Relaxed structures from a DFT study of Al on Ni's site at the 1/2⟨110⟩ edge dislocation in Ni (Fm-3m)

They can include metastable forms and reference structures, such as a clean host or a free molecule. Learned potentials proposed many of the starting structures, and made any amorphous part.

The host alone in the perfect supercell (Ni288, net moment 184.8 μB), relaxed in RPBE:
288
Lattice="20.1097 0 0 10.0548 18.4719 0 0 0 8.7077" pbc="T T T"
Ni 0 0 0
Ni 2.514 0 0
Ni 5.027 0 0
Ni 7.541 0 0
Ni 10.055 0 0
Ni 12.569 0 0
Ni 15.082 0 0
Ni 17.596 0 0
Ni 5.027 6.157 0
Ni 7.541 6.157 0
Ni 10.055 6.157 0
Ni 12.569 6.157 0
Ni 15.082 6.157 0
Ni 17.596 6.157 0
Ni 20.11 6.157 0
Ni 22.623 6.157 0
Ni 7.541 12.315 0
Ni 10.055 12.315 0
Ni 12.568 12.315 0
Ni 15.082 12.315 0
Ni 17.596 12.315 0
Ni 20.11 12.315 0
Ni 22.623 12.315 0
Ni 25.137 12.315 0
Ni 1.257 2.052 0.726
Ni 3.771 2.052 0.726
Ni 6.284 2.052 0.726
Ni 8.798 2.052 0.726
Ni 11.312 2.052 0.726
Ni 13.825 2.052 0.726
Ni 16.339 2.052 0.726
Ni 18.853 2.052 0.726
Ni 6.284 8.21 0.726
Ni 8.798 8.21 0.726
Ni 11.312 8.21 0.726
Ni 13.825 8.21 0.726
Ni 16.339 8.21 0.726
Ni 18.853 8.21 0.726
Ni 21.366 8.21 0.726
Ni 23.88 8.21 0.726
Ni 8.798 14.367 0.726
Ni 11.312 14.367 0.726
Ni 13.825 14.367 0.726
Ni 16.339 14.367 0.726
Ni 18.853 14.367 0.726
Ni 21.366 14.367 0.726
Ni 23.88 14.367 0.726
Ni 26.394 14.367 0.726
Ni 2.514 4.105 1.451
Ni 5.027 4.105 1.451
Ni 7.541 4.105 1.451
Ni 10.055 4.105 1.451
Ni 12.568 4.105 1.451
Ni 15.082 4.105 1.451
Ni 17.596 4.105 1.451
Ni 20.11 4.105 1.451
Ni 7.541 10.262 1.451
Ni 10.055 10.262 1.451
Ni 12.569 10.262 1.451
Ni 15.082 10.262 1.451
Ni 17.596 10.262 1.451
Ni 20.11 10.262 1.451
Ni 22.623 10.262 1.451
Ni 25.137 10.262 1.451
Ni 10.055 16.419 1.451
Ni 12.569 16.419 1.451
Ni 15.082 16.419 1.451
Ni 17.596 16.419 1.451
Ni 20.11 16.419 1.451
Ni 22.623 16.419 1.451
Ni 25.137 16.419 1.451
Ni 27.651 16.419 1.451
Ni 1.257 0 2.177
Ni 3.771 0 2.177
Ni 6.284 0 2.177
Ni 8.798 0 2.177
Ni 11.312 0 2.177
Ni 13.825 0 2.177
Ni 16.339 0 2.177
Ni 18.853 0 2.177
Ni 3.771 6.157 2.177
Ni 6.284 6.157 2.177
Ni 8.798 6.157 2.177
Ni 11.312 6.157 2.177
Ni 13.825 6.157 2.177
Ni 16.339 6.157 2.177
Ni 18.853 6.157 2.177
Ni 21.366 6.157 2.177
Ni 8.798 12.315 2.177
Ni 11.312 12.315 2.177
Ni 13.825 12.315 2.177
Ni 16.339 12.315 2.177
Ni 18.853 12.315 2.177
Ni 21.367 12.315 2.177
Ni 23.88 12.315 2.177
Ni 26.394 12.315 2.177
Ni 2.514 2.052 2.903
Ni 5.027 2.052 2.903
Ni 7.541 2.052 2.903
Ni 10.055 2.052 2.903
Ni 12.568 2.052 2.903
Ni 15.082 2.052 2.903
Ni 17.596 2.052 2.903
Ni 20.11 2.052 2.903
Ni 5.027 8.21 2.903
Ni 7.541 8.21 2.903
Ni 10.055 8.21 2.903
Ni 12.569 8.21 2.903
Ni 15.082 8.21 2.903
Ni 17.596 8.21 2.903
Ni 20.11 8.21 2.903
Ni 22.623 8.21 2.903
Ni 10.055 14.367 2.903
Ni 12.569 14.367 2.903
Ni 15.082 14.367 2.903
Ni 17.596 14.367 2.903
Ni 20.11 14.367 2.903
Ni 22.623 14.367 2.903
Ni 25.137 14.367 2.903
Ni 27.651 14.367 2.903
Ni 3.771 4.105 3.628
Ni 6.284 4.105 3.628
Ni 8.798 4.105 3.628
Ni 11.312 4.105 3.628
Ni 13.825 4.105 3.628
Ni 16.339 4.105 3.628
Ni 18.853 4.105 3.628
Ni 21.366 4.105 3.628
Ni 6.284 10.262 3.628
Ni 8.798 10.262 3.628
Ni 11.312 10.262 3.628
Ni 13.825 10.262 3.628
Ni 16.339 10.262 3.628
Ni 18.853 10.262 3.628
Ni 21.366 10.262 3.628
Ni 23.88 10.262 3.628
Ni 11.312 16.419 3.628
Ni 13.825 16.419 3.628
Ni 16.339 16.419 3.628
Ni 18.853 16.419 3.628
Ni 21.366 16.419 3.628
Ni 23.88 16.419 3.628
Ni 26.394 16.419 3.628
Ni 28.908 16.419 3.628
Ni 0 0 4.354
Ni 2.514 0 4.354
Ni 5.027 0 4.354
Ni 7.541 0 4.354
Ni 10.055 0 4.354
Ni 12.569 0 4.354
Ni 15.082 0 4.354
Ni 17.596 0 4.354
Ni 5.027 6.157 4.354
Ni 7.541 6.157 4.354
Ni 10.055 6.157 4.354
Ni 12.569 6.157 4.354
Ni 15.082 6.157 4.354
Ni 17.596 6.157 4.354
Ni 20.11 6.157 4.354
Ni 22.623 6.157 4.354
Ni 7.541 12.315 4.354
Ni 10.055 12.315 4.354
Ni 12.568 12.315 4.354
Ni 15.082 12.315 4.354
Ni 17.596 12.315 4.354
Ni 20.11 12.315 4.354
Ni 22.623 12.315 4.354
Ni 25.137 12.315 4.354
Ni 1.257 2.052 5.08
Ni 3.771 2.052 5.08
Ni 6.284 2.052 5.08
Ni 8.798 2.052 5.08
Ni 11.312 2.052 5.08
Ni 13.825 2.052 5.08
Ni 16.339 2.052 5.08
Ni 18.853 2.052 5.08
Ni 6.284 8.21 5.079
Ni 8.798 8.21 5.079
Ni 11.312 8.21 5.079
Ni 13.825 8.21 5.079
Ni 16.339 8.21 5.079
Ni 18.853 8.21 5.079
Ni 21.366 8.21 5.079
Ni 23.88 8.21 5.079
Ni 8.798 14.367 5.079
Ni 11.312 14.367 5.079
Ni 13.825 14.367 5.079
Ni 16.339 14.367 5.079
Ni 18.853 14.367 5.079
Ni 21.366 14.367 5.079
Ni 23.88 14.367 5.079
Ni 26.394 14.367 5.079
Ni 2.514 4.105 5.805
Ni 5.027 4.105 5.805
Ni 7.541 4.105 5.805
Ni 10.055 4.105 5.805
Ni 12.568 4.105 5.805
Ni 15.082 4.105 5.805
Ni 17.596 4.105 5.805
Ni 20.11 4.105 5.805
Ni 7.541 10.262 5.805
Ni 10.055 10.262 5.805
Ni 12.569 10.262 5.805
Ni 15.082 10.262 5.805
Ni 17.596 10.262 5.805
Ni 20.11 10.262 5.805
Ni 22.623 10.262 5.805
Ni 25.137 10.262 5.805
Ni 10.055 16.419 5.805
Ni 12.569 16.419 5.805
Ni 15.082 16.419 5.805
Ni 17.596 16.419 5.805
Ni 20.11 16.419 5.805
Ni 22.623 16.419 5.805
Ni 25.137 16.419 5.805
Ni 27.651 16.419 5.805
Ni 1.257 0 6.531
Ni 3.771 0 6.531
Ni 6.284 0 6.531
Ni 8.798 0 6.531
Ni 11.312 0 6.531
Ni 13.825 0 6.531
Ni 16.339 0 6.531
Ni 18.853 0 6.531
Ni 3.771 6.157 6.531
Ni 6.284 6.157 6.531
Ni 8.798 6.157 6.531
Ni 11.312 6.157 6.531
Ni 13.825 6.157 6.531
Ni 16.339 6.157 6.531
Ni 18.853 6.157 6.531
Ni 21.366 6.157 6.531
Ni 8.798 12.315 6.531
Ni 11.312 12.315 6.531
Ni 13.825 12.315 6.531
Ni 16.339 12.315 6.531
Ni 18.853 12.315 6.531
Ni 21.367 12.315 6.531
Ni 23.88 12.315 6.531
Ni 26.394 12.315 6.531
Ni 2.514 2.052 7.256
Ni 5.027 2.052 7.256
Ni 7.541 2.052 7.256
Ni 10.055 2.052 7.256
Ni 12.568 2.052 7.256
Ni 15.082 2.052 7.256
Ni 17.596 2.052 7.256
Ni 20.11 2.052 7.256
Ni 5.027 8.21 7.256
Ni 7.541 8.21 7.256
Ni 10.055 8.21 7.256
Ni 12.569 8.21 7.256
Ni 15.082 8.21 7.256
Ni 17.596 8.21 7.256
Ni 20.11 8.21 7.256
Ni 22.623 8.21 7.256
Ni 10.055 14.367 7.256
Ni 12.569 14.367 7.256
Ni 15.082 14.367 7.256
Ni 17.596 14.367 7.256
Ni 20.11 14.367 7.256
Ni 22.623 14.367 7.256
Ni 25.137 14.367 7.256
Ni 27.651 14.367 7.256
Ni 3.771 4.105 7.982
Ni 6.284 4.105 7.982
Ni 8.798 4.105 7.982
Ni 11.312 4.105 7.982
Ni 13.825 4.105 7.982
Ni 16.339 4.105 7.982
Ni 18.853 4.105 7.982
Ni 21.366 4.105 7.982
Ni 6.284 10.262 7.982
Ni 8.798 10.262 7.982
Ni 11.312 10.262 7.982
Ni 13.825 10.262 7.982
Ni 16.339 10.262 7.982
Ni 18.853 10.262 7.982
Ni 21.366 10.262 7.982
Ni 23.88 10.262 7.982
Ni 11.312 16.419 7.982
Ni 13.825 16.419 7.982
Ni 16.339 16.419 7.982
Ni 18.853 16.419 7.982
Ni 21.366 16.419 7.982
Ni 23.88 16.419 7.982
Ni 26.394 16.419 7.982
Ni 28.908 16.419 7.982

The defect in the perfect supercell (AlNi287, net moment 182.4 μB), relaxed in RPBE with the first 48 atoms held:
288
Lattice="20.1097 0 0 10.0548 18.4719 0 0 0 8.7077" pbc="T T T"
Ni 5.027 6.157 0
Ni 7.541 6.157 0
Ni 10.055 6.157 0
Ni 12.569 6.157 0
Ni 8.798 2.052 0.726
Ni 16.339 8.21 0.726
Ni 18.853 8.21 0.726
Ni 21.367 8.21 0.726
Ni 18.853 14.367 0.726
Ni 7.541 4.105 1.451
Ni 10.055 4.105 1.451
Ni 17.596 10.262 1.451
Ni 20.11 10.262 1.451
Ni 8.798 0 2.177
Ni 6.284 6.157 2.177
Ni 8.798 6.157 2.177
Ni 11.312 6.157 2.177
Ni 18.853 12.315 2.177
Ni 15.082 8.21 2.903
Ni 17.596 8.21 2.903
Ni 20.11 8.21 2.903
Ni 22.623 8.21 2.903
Ni 8.798 4.105 3.628
Ni 18.853 10.262 3.628
Ni 5.027 6.157 4.354
Ni 7.541 6.157 4.354
Ni 10.055 6.157 4.354
Ni 12.569 6.157 4.354
Ni 8.798 2.052 5.08
Ni 16.339 8.21 5.08
Ni 18.853 8.21 5.08
Ni 21.367 8.21 5.08
Ni 18.853 14.367 5.08
Ni 7.541 4.105 5.805
Ni 10.055 4.105 5.805
Ni 17.596 10.262 5.805
Ni 20.11 10.262 5.805
Ni 8.798 0 6.531
Ni 6.284 6.157 6.531
Ni 8.798 6.157 6.531
Ni 11.312 6.157 6.531
Ni 18.853 12.315 6.531
Ni 15.082 8.21 7.257
Ni 17.596 8.21 7.257
Ni 20.11 8.21 7.257
Ni 22.623 8.21 7.257
Ni 8.798 4.105 7.982
Ni 18.853 10.262 7.982
Ni 0.008 0.013 0.004
Ni 2.517 0.002 0.001
Ni 5.03 0.001 0.001
Ni 7.542 0 0
Ni 10.054 0 0
Ni 12.566 0.001 0.001
Ni 15.079 0.002 0.001
Ni 17.587 0.013 0.004
Ni 15.082 6.159 0
Ni 17.596 6.159 0
Ni 20.11 6.159 0
Ni 22.624 6.158 0
Ni 7.541 12.311 0.001
Ni 10.054 12.311 0.001
Ni 12.567 12.315 0
Ni 15.082 12.315 0
Ni 17.596 12.314 0
Ni 20.11 12.315 0
Ni 22.623 12.315 0
Ni 25.138 12.315 0
Ni 1.263 2.063 0.728
Ni 3.773 2.054 0.727
Ni 6.285 2.053 0.726
Ni 11.311 2.053 0.726
Ni 13.823 2.054 0.727
Ni 16.333 2.063 0.728
Ni 18.853 2.057 0.724
Ni 6.284 8.209 0.726
Ni 8.798 8.209 0.726
Ni 11.312 8.209 0.726
Ni 13.825 8.21 0.726
Ni 23.88 8.21 0.726
Ni 8.797 14.355 0.735
Ni 11.309 14.369 0.725
Ni 13.826 14.368 0.724
Ni 16.34 14.367 0.725
Ni 21.366 14.367 0.725
Ni 23.88 14.368 0.724
Ni 26.396 14.369 0.725
Ni 2.515 4.107 1.452
Ni 5.028 4.105 1.452
Ni 12.568 4.106 1.452
Ni 15.081 4.107 1.452
Ni 17.596 4.108 1.45
Ni 20.11 4.108 1.45
Ni 7.541 10.26 1.452
Ni 10.055 10.26 1.452
Ni 12.568 10.262 1.452
Ni 15.082 10.262 1.451
Ni 22.623 10.262 1.451
Ni 25.137 10.262 1.452
Ni 10.062 16.42 1.462
Ni 12.572 16.421 1.451
Ni 15.086 16.42 1.452
Ni 17.597 16.419 1.452
Ni 20.108 16.419 1.452
Ni 22.62 16.42 1.452
Ni 25.133 16.421 1.451
Ni 27.643 16.42 1.462
Ni 1.26 0.002 2.176
Ni 3.771 0 2.178
Ni 6.285 0 2.178
Ni 11.311 0 2.178
Ni 13.824 0 2.178
Ni 16.335 0.002 2.176
Ni 18.852 -0.001 2.173
Ni 3.77 6.157 2.177
Ni 13.825 6.157 2.177
Ni 16.339 6.159 2.177
Ni 18.853 6.158 2.177
Ni 21.367 6.159 2.177
Ni 8.798 12.306 2.185
Ni 11.31 12.315 2.177
Ni 13.825 12.315 2.176
Ni 16.339 12.315 2.177
Ni 21.366 12.315 2.177
Ni 23.88 12.315 2.176
Ni 26.395 12.315 2.177
Ni 2.515 2.053 2.904
Ni 5.028 2.053 2.904
Ni 7.541 2.053 2.903
Ni 10.054 2.053 2.903
Ni 12.568 2.053 2.903
Ni 15.08 2.054 2.904
Ni 17.595 2.053 2.898
Ni 20.11 2.053 2.898
Ni 5.027 8.21 2.903
Ni 7.541 8.209 2.903
Ni 10.055 8.209 2.903
Ni 12.568 8.21 2.903
Ni 10.055 14.367 2.908
Ni 12.569 14.367 2.901
Ni 15.083 14.367 2.902
Ni 17.596 14.367 2.903
Ni 20.109 14.367 2.902
Ni 22.623 14.367 2.902
Ni 25.136 14.367 2.901
Ni 27.651 14.367 2.908
Ni 3.771 4.105 3.629
Ni 6.285 4.105 3.628
Ni 11.311 4.105 3.629
Ni 13.825 4.105 3.629
Ni 16.339 4.105 3.628
Ni 18.853 4.107 3.626
Ni 21.366 4.105 3.628
Ni 6.284 10.262 3.629
Ni 8.798 10.261 3.63
Ni 11.312 10.262 3.629
Ni 13.826 10.262 3.628
Ni 16.34 10.262 3.628
Ni 21.366 10.262 3.628
Ni 23.88 10.262 3.628
Ni 11.324 16.42 3.628
Ni 13.83 16.42 3.628
Ni 16.341 16.419 3.628
Ni 18.853 16.419 3.628
Ni 21.365 16.42 3.628
Ni 23.875 16.419 3.628
Ni 26.381 16.42 3.628
Ni 28.907 16.42 3.628
Ni 0 0 4.349
Ni 17.595 0 4.349
Ni 2.514 0 4.356
Ni 5.028 0 4.355
Ni 7.541 0 4.354
Ni 10.055 0 4.354
Ni 12.568 0 4.355
Ni 15.081 0 4.356
Ni 15.082 6.157 4.354
Ni 17.596 6.159 4.354
Ni 20.11 6.159 4.354
Ni 22.623 6.157 4.354
Ni 7.54 12.314 4.358
Ni 10.056 12.314 4.358
Ni 12.57 12.314 4.353
Ni 15.083 12.314 4.353
Ni 17.596 12.314 4.354
Ni 20.11 12.314 4.354
Ni 22.623 12.314 4.353
Ni 25.135 12.314 4.352
Ni 1.255 2.052 5.079
Ni 3.77 2.052 5.08
Ni 6.284 2.053 5.08
Ni 11.312 2.053 5.08
Ni 13.825 2.052 5.08
Ni 16.34 2.052 5.079
Ni 18.853 2.062 5.071
Ni 6.284 8.209 5.08
Ni 8.798 8.209 5.08
Ni 11.312 8.209 5.08
Ni 13.825 8.21 5.08
Ni 23.88 8.21 5.08
Ni 8.798 14.368 5.084
Ni 11.315 14.365 5.081
Ni 13.826 14.367 5.079
Ni 16.34 14.367 5.079
Ni 21.366 14.367 5.079
Ni 23.879 14.367 5.079
Ni 26.39 14.365 5.081
Ni 2.514 4.105 5.805
Ni 5.027 4.105 5.805
Ni 12.569 4.105 5.806
Ni 15.082 4.105 5.805
Ni 17.596 4.108 5.804
Ni 20.11 4.107 5.804
Ni 7.541 10.259 5.806
Ni 10.055 10.259 5.806
Ni 12.57 10.26 5.805
Ni 15.083 10.262 5.805
Ni 22.623 10.262 5.805
Ni 25.136 10.26 5.805
Ni 10.063 16.419 5.794
Ni 12.572 16.418 5.805
Ni 15.086 16.419 5.804
Ni 17.597 16.419 5.805
Ni 20.108 16.419 5.805
Ni 22.62 16.419 5.804
Ni 25.133 16.418 5.805
Ni 27.642 16.419 5.794
Ni 1.254 -0.002 6.531
Ni 3.771 -0.001 6.532
Ni 6.285 0 6.531
Ni 11.311 0 6.531
Ni 13.825 -0.001 6.532
Ni 16.341 -0.002 6.531
Ni 18.852 0.014 6.521
Ni 3.77 6.157 6.531
Ni 13.826 6.157 6.531
Ni 16.339 6.158 6.531
Ni 18.853 6.159 6.531
Ni 21.367 6.158 6.531
Ni 8.798 12.311 6.533
Ni 11.318 12.304 6.529
Ni 13.828 12.314 6.53
Ni 16.34 12.314 6.53
Ni 21.366 12.314 6.53
Ni 23.878 12.313 6.53
Ni 26.388 12.304 6.529
Ni 2.513 2.052 7.257
Ni 5.027 2.052 7.257
Ni 7.541 2.053 7.257
Ni 10.055 2.053 7.257
Ni 12.568 2.053 7.257
Ni 15.083 2.052 7.257
Ni 17.596 2.057 7.255
Ni 20.109 2.056 7.256
Ni 5.027 8.209 7.257
Ni 7.541 8.209 7.257
Ni 10.055 8.209 7.257
Ni 12.569 8.209 7.257
Ni 10.063 14.354 7.253
Ni 12.571 14.366 7.256
Ni 15.085 14.366 7.256
Ni 17.597 14.367 7.256
Ni 20.109 14.367 7.256
Ni 22.621 14.366 7.255
Ni 25.134 14.365 7.256
Ni 27.643 14.354 7.253
Ni 3.77 4.105 7.982
Ni 6.284 4.105 7.982
Ni 11.312 4.105 7.982
Ni 13.826 4.105 7.982
Ni 16.339 4.108 7.981
Ni 18.853 4.106 7.981
Ni 21.367 4.108 7.981
Ni 6.284 10.259 7.983
Ni 8.798 10.261 7.983
Ni 11.312 10.259 7.983
Ni 13.825 10.262 7.982
Ni 16.339 10.262 7.982
Ni 21.367 10.262 7.982
Ni 23.88 10.262 7.982
Ni 11.327 16.419 7.982
Ni 13.837 16.419 7.982
Ni 16.341 16.419 7.982
Ni 18.853 16.419 7.982
Ni 21.364 16.419 7.982
Ni 23.868 16.419 7.982
Ni 26.378 16.42 7.982
Al 28.907 16.42 7.982
